Relaxed surfaces of Mg7In5 (Cmmm)

Miller indices refer to the conventional cell with roughly a = 6.4 Å, b = 19.3 Å, c = 4.4 Å. A slab's termination, or an adsorbate's site, needn't be the most stable one. Unless it was free, the lattice is the bulk crystal's, which may come from another functional.

A (201) slab (25 In and 35 Mg atoms), relaxed in r2SCAN:
60
Lattice="10.8769 0 0 5.4385 9.636 0 0 0 24.6915" pbc="T T F"
In 3.669 3.118 7.121
In 9.104 3.258 7.109
In 3.666 6.378 7.109
In 9.108 6.518 7.121
Mg 3.708 0 7.203
In 9.126 0 7.225
Mg 0.933 1.633 7.199
Mg 6.457 1.626 7.165
Mg 6.371 4.819 7.182
Mg 11.81 4.817 7.182
Mg 6.371 8.003 7.199
Mg 11.896 8.01 7.165
Mg 0.139 0 9.803
In 5.587 0 9.763
Mg 2.855 1.613 9.796
Mg 8.294 1.623 9.785
In 10.985 3.139 9.787
In 5.544 3.225 9.768
Mg 2.85 4.813 9.762
Mg 8.288 4.823 9.762
In 10.982 6.411 9.768
In 5.547 6.497 9.787
Mg 8.294 8.023 9.796
Mg 13.733 8.013 9.785
In 2.039 0 12.346
Mg 7.477 0 12.346
Mg 4.749 1.61 12.329
In 7.477 3.134 12.346
In 2.039 3.252 12.346
Mg 4.758 4.818 12.346
Mg 10.197 4.818 12.346
In 7.477 6.384 12.346
In 12.916 6.502 12.346
Mg 10.187 8.026 12.329
Mg 10.206 1.61 12.362
Mg 4.767 8.026 12.362
Mg 3.939 0 14.889
In 9.367 0 14.929
Mg 1.222 1.613 14.895
Mg 6.661 1.623 14.907
In 3.97 3.139 14.905
In 9.411 3.225 14.924
Mg 6.667 4.823 14.93
Mg 12.105 4.813 14.93
In 3.973 6.411 14.924
In 9.408 6.497 14.905
Mg 6.661 8.023 14.895
Mg 12.099 8.013 14.907
Mg 0.37 0 17.488
In 5.829 0 17.467
Mg 3.145 1.633 17.493
Mg 8.497 1.626 17.526
Mg 3.145 4.817 17.51
Mg 8.583 4.819 17.51
Mg 8.584 8.003 17.493
Mg 13.936 8.01 17.526
In 11.285 3.118 17.57
In 5.85 3.258 17.583
In 11.289 6.378 17.583
In 5.847 6.518 17.57

A (061) slab (25 In and 35 Mg atoms), relaxed in r2SCAN:
60
Lattice="6.3769 0 0 3.1885 16.3569 0 0 0 24.8327" pbc="T T F"
In 3.191 1.908 7.204
In 6.38 1.876 7.168
Mg 1.598 4.598 7.242
Mg 4.785 4.598 7.244
In 6.38 7.306 7.172
Mg 4.797 10.02 7.233
Mg 7.964 10.019 7.23
Mg 3.192 12.77 7.207
In 6.38 12.774 7.174
Mg 4.788 15.539 7.226
Mg 7.97 15.539 7.227
In 3.193 7.299 7.289
Mg 1.597 1.042 9.847
Mg 4.782 1.041 9.846
In 6.377 3.745 9.846
Mg 1.585 6.496 9.844
Mg 4.795 6.495 9.845
Mg 3.19 9.204 9.82
In 6.379 9.219 9.825
Mg 4.793 11.943 9.82
Mg 7.964 11.942 9.821
In 3.188 14.618 9.782
In 6.378 14.669 9.847
In 3.19 3.792 9.883
In 6.375 0.191 12.402
Mg 1.586 2.949 12.426
Mg 4.79 2.95 12.425
Mg 3.188 5.677 12.416
In 6.377 5.677 12.416
Mg 4.791 8.404 12.407
Mg 7.964 8.403 12.407
In 3.187 11.069 12.358
In 6.379 11.163 12.43
Mg 4.783 13.855 12.416
Mg 7.971 13.855 12.416
In 3.19 0.285 12.475
In 3.187 7.561 14.949
Mg 3.186 2.149 15.013
In 6.375 2.134 15.008
Mg 1.582 4.858 14.987
Mg 4.792 4.857 14.988
In 6.377 7.609 14.986
Mg 4.78 10.312 14.985
Mg 7.972 10.312 14.987
In 3.187 13.042 14.986
Mg 4.772 15.767 15.012
Mg 7.978 15.768 15.012
In 6.378 13.093 15.051
In 3.184 4.054 17.544
Mg 1.58 1.333 17.6
Mg 4.79 1.334 17.603
Mg 1.592 6.755 17.589
Mg 4.779 6.756 17.591
In 3.186 9.446 17.629
Mg 4.777 12.171 17.606
Mg 7.972 12.172 17.606
Mg 6.374 14.94 17.625
In 6.374 4.048 17.66
In 6.374 9.478 17.665
In 3.185 14.937 17.659

A (041) slab (40 In and 56 Mg atoms), relaxed in r2SCAN:
96
Lattice="6.3769 0 0 0 26.1148 0 0 0 27.3453" pbc="T T F"
In 3.188 25.521 7.315
Mg 0 25.66 7.359
Mg 1.599 9.373 7.931
Mg 4.778 9.373 7.931
Mg 1.591 23.06 7.885
Mg 4.786 23.06 7.885
In 0 6.837 8.122
In 3.188 6.873 8.218
In 3.188 20.541 8.335
In 0 20.57 8.489
Mg 1.603 4.383 8.751
Mg 4.774 4.383 8.751
In 3.188 1.869 8.948
Mg 1.588 18.027 8.913
Mg 4.789 18.027 8.913
In 0 1.884 9.159
In 0 15.471 9.342
In 3.188 15.45 9.282
Mg 1.602 12.896 9.737
Mg 4.775 12.896 9.737
Mg 1.605 25.559 10.071
Mg 4.772 25.559 10.071
In 0 10.306 10.3
Mg 3.188 10.252 10.367
In 3.188 22.949 10.606
Mg 0 22.95 10.609
Mg 1.583 7.54 10.786
Mg 4.794 7.54 10.786
Mg 1.604 20.351 11.158
Mg 4.772 20.351 11.158
In 0 4.803 11.372
In 3.188 4.876 11.427
In 3.188 17.689 11.629
In 0 17.77 11.687
Mg 1.612 2.111 11.821
Mg 4.765 2.111 11.821
Mg 1.59 15.118 12.125
Mg 4.787 15.118 12.125
In 3.188 12.455 12.433
In 0 12.523 12.514
In 0 25.397 12.724
In 3.188 25.526 12.782
Mg 1.591 9.838 13.017
Mg 4.786 9.838 13.017
Mg 1.604 22.794 13.297
Mg 4.773 22.794 13.297
In 0 7.168 13.494
Mg 3.188 7.158 13.485
Mg 0 20.122 13.86
In 3.188 20.112 13.852
Mg 1.585 4.486 14.048
Mg 4.792 4.486 14.048
Mg 1.598 17.441 14.328
Mg 4.779 17.441 14.328
In 0 1.754 14.563
In 3.188 1.882 14.622
In 3.188 14.757 14.831
In 0 14.824 14.912
Mg 1.599 12.161 15.221
Mg 4.778 12.161 15.221
Mg 1.577 25.169 15.524
Mg 4.8 25.169 15.524
In 3.188 9.51 15.658
In 0 9.591 15.716
In 0 22.404 15.918
In 3.188 22.476 15.974
Mg 1.584 6.929 16.187
Mg 4.793 6.929 16.187
Mg 1.606 19.74 16.559
Mg 4.771 19.74 16.559
In 0 4.33 16.74
Mg 3.188 4.329 16.737
Mg 0 17.027 16.978
In 3.188 16.973 17.045
Mg 1.584 1.721 17.275
Mg 4.793 1.721 17.275
Mg 1.586 14.383 17.608
Mg 4.791 14.383 17.608
In 3.188 11.809 18.003
In 0 11.83 18.063
In 3.188 25.395 18.186
Mg 1.601 9.253 18.432
Mg 4.776 9.253 18.432
In 0 25.411 18.397
Mg 1.586 22.897 18.594
Mg 4.791 22.897 18.594
In 3.188 6.71 18.857
In 0 6.739 19.01
In 0 20.407 19.127
In 3.188 20.443 19.223
Mg 1.59 17.907 19.414
Mg 4.787 17.907 19.414
Mg 1.597 4.22 19.461
Mg 4.78 4.22 19.461
Mg 3.188 1.62 19.987
In 0 1.759 20.03

A (130) slab (15 In and 21 Mg atoms), relaxed in r2SCAN with the first 12 atoms held:
36
Lattice="4.4057 0 0 0 13.5775 0 0 0 25.7196" pbc="T T F"
Mg 2.203 2.196 11.713
In 0 4.442 11.73
Mg 2.203 6.712 11.706
Mg 0 8.985 11.713
Mg 2.203 11.258 11.72
In 0 13.528 11.696
In 0 6.754 13.927
In 0 2.131 14.024
Mg 2.203 4.443 13.976
Mg 2.203 8.975 13.986
In 0 11.231 13.976
Mg 2.203 13.487 13.965
In 0 9.015 7.092
In 0 13.439 7.096
Mg 2.203 2.09 7.164
Mg 0 4.487 7.198
Mg 2.203 6.825 7.196
Mg 2.203 11.24 7.154
In 0 2.206 9.364
Mg 2.203 4.46 9.429
In 0 6.752 9.441
Mg 2.203 9.002 9.439
Mg 2.203 13.49 9.425
In 0 11.208 9.482
Mg 2.203 2.212 16.256
In 0 4.484 16.26
Mg 2.203 6.701 16.291
In 0 8.935 16.299
Mg 2.203 11.2 16.251
Mg 0 13.484 16.254
In 0 2.18 18.512
In 0 11.243 18.506
Mg 2.203 13.499 18.503
Mg 2.203 4.427 18.582
In 0 6.687 18.642
Mg 2.203 8.979 18.579
